Relaxed crystal structures

Gd4TiO4Se4 (C2/m), relaxed in PBE:
{"group": "C2/m", "cell": {"a": 15.963, "b": 3.774, "c": 9.772, "beta": 118.05}, "sites": [["Gd", "4i", 0.2231, 0, 0.3263], ["Gd", "4i", 0.4754, 0, 0.6697], ["Ti", "2a", 0, 0, 0], ["O", "4i", 0.051, 0, 0.2202], ["O", "4i", 0.3174, 0, 0.59], ["Se", "4i", 0.1158, 0, 0.6317], ["Se", "4i", 0.3786, 0, 0.9826]]}

GdTa3O9 (P321), relaxed in PBE:
{"group": "P321", "cell": {"a": 5.516, "c": 6.826}, "sites": [["Gd", "1a", 0, 0, 0], ["Ta", "1b", 0, 0, 0.5], ["Ta", "2d", "1/3", "2/3", 0.1775], ["O", "3e", 0.4219, 0, 0], ["O", "6g", 0.2101, 0.3172, 0.3166]]}

Ba2GdTaO6 (I4/m), relaxed in PBE:
{"group": "I4/m", "cell": {"a": 6.027, "c": 8.611}, "sites": [["Ba", "4d", 0, 0.5, 0.25], ["Gd", "2a", 0, 0, 0], ["Ta", "2b", 0, 0, 0.5], ["O", "4e", 0, 0, 0.2661], ["O", "8h", 0.2289, 0.3048, 0]]}

Ba2GdBiO6 (C2/m), relaxed in PBE:
{"group": "I2/m", "cell": {"a": 6.195, "b": 6.157, "c": 8.686, "beta": 90.26}, "sites": [["Ba", "4i", 0.5059, 0, 0.249], ["Gd", "2a", 0, 0, 0], ["Bi", "2c", 0, 0, 0.5], ["O", "4i", 0.0671, 0, 0.2587], ["O", "8j", 0.2592, 0.2565, -0.0364]]}

CsGdO2 (P63/mmc), relaxed in PBE:
{"group": "P6_3/mmc", "cell": {"a": 3.611, "c": 13.772}, "sites": [["Gd", "2a", 0, 0, 0], ["Cs", "2d", "1/3", "2/3", 0.75], ["O", "4f", "1/3", "2/3", 0.0832]]}

Cs7GdO5 (F-43m), relaxed in PBE:
{"group": "F-43m", "cell": {"a": 13.004}, "sites": [["Gd", "4a", 0, 0, 0], ["O", "4b", 0.5, 0.5, 0.5], ["Cs", "4c", 0.25, 0.25, 0.25], ["O", "16e", 0.0982, 0.0982, 0.0982], ["Cs", "24f", 0.2747, 0, 0]]}

Cs5GdO4 (I-4), relaxed in PBE:
{"group": "I-4", "cell": {"a": 7.329, "c": 10.66}, "sites": [["Gd", "2a", 0, 0, 0], ["Cs", "2c", 0, 0.5, 0.25], ["Cs", "8g", 0.4105, -0.2383, 0.1215], ["O", "8g", 0.1997, 0.1537, 0.114]]}

CsGdMo2O8 (P-3m1), relaxed in PBE:
{"group": "P-3m1", "cell": {"a": 6.1, "c": 8.524}, "sites": [["Cs", "1a", 0, 0, 0], ["Gd", "1b", 0, 0, 0.5], ["Mo", "2d", "1/3", "2/3", 0.2693], ["O", "2d", "1/3", "2/3", 0.0659], ["O", "6i", 0.1726, 0.8274, 0.3363]]}

Cs3GdHg3O6 (R-3m), relaxed in PBE:
{"group": "R-3m", "cell": {"a": 8.468, "c": 19.027}, "sites": [["Cs", "9d", 0.5, 0, 0.5], ["Gd", "3b", 0, 0, 0.5], ["Hg", "9e", 0.5, 0, 0], ["O", "18h", 0.1361, 0.8639, 0.4344]]}

CsRb6GdO5 (R3), relaxed in PBE:
{"group": "R3", "cell": {"a": 8.246, "c": 18.871}, "sites": [["Gd", "3a", 0, 0, 0], ["O", "3a", 0, 0, 0.4947], ["Cs", "3a", 0, 0, 0.3496], ["O", "3a", 0, 0, 0.1162], ["O", "9b", -0.266, -0.2437, -0.0353], ["Rb", "9b", -0.3089, -0.3357, 0.134], ["Rb", "9b", 0.4259, 0.3619, -0.076]]}

Cs7GdO4S (R3), relaxed in PBE:
{"group": "R3", "cell": {"a": 8.053, "c": 26.055}, "sites": [["Gd", "3a", 0, 0, 0], ["S", "3a", 0, 0, 0.4855], ["Cs", "3a", 0, 0, 0.3532], ["O", "3a", 0, 0, 0.0842], ["O", "9b", -0.2751, -0.2524, -0.0217], ["Cs", "9b", -0.2837, -0.353, 0.1029], ["Cs", "9b", 0.4071, 0.3691, -0.0759]]}

Cs4Rb3GdO5 (R3), relaxed in PBE:
{"group": "R3", "cell": {"a": 8.105, "c": 21.403}, "sites": [["Gd", "3a", 0, 0, 0], ["O", "3a", 0, 0, 0.4772], ["Cs", "3a", 0, 0, 0.3466], ["O", "3a", 0, 0, 0.1025], ["O", "9b", -0.268, -0.2576, -0.0269], ["Rb", "9b", -0.3206, -0.3401, 0.1083], ["Cs", "9b", 0.418, 0.3713, -0.0917]]}
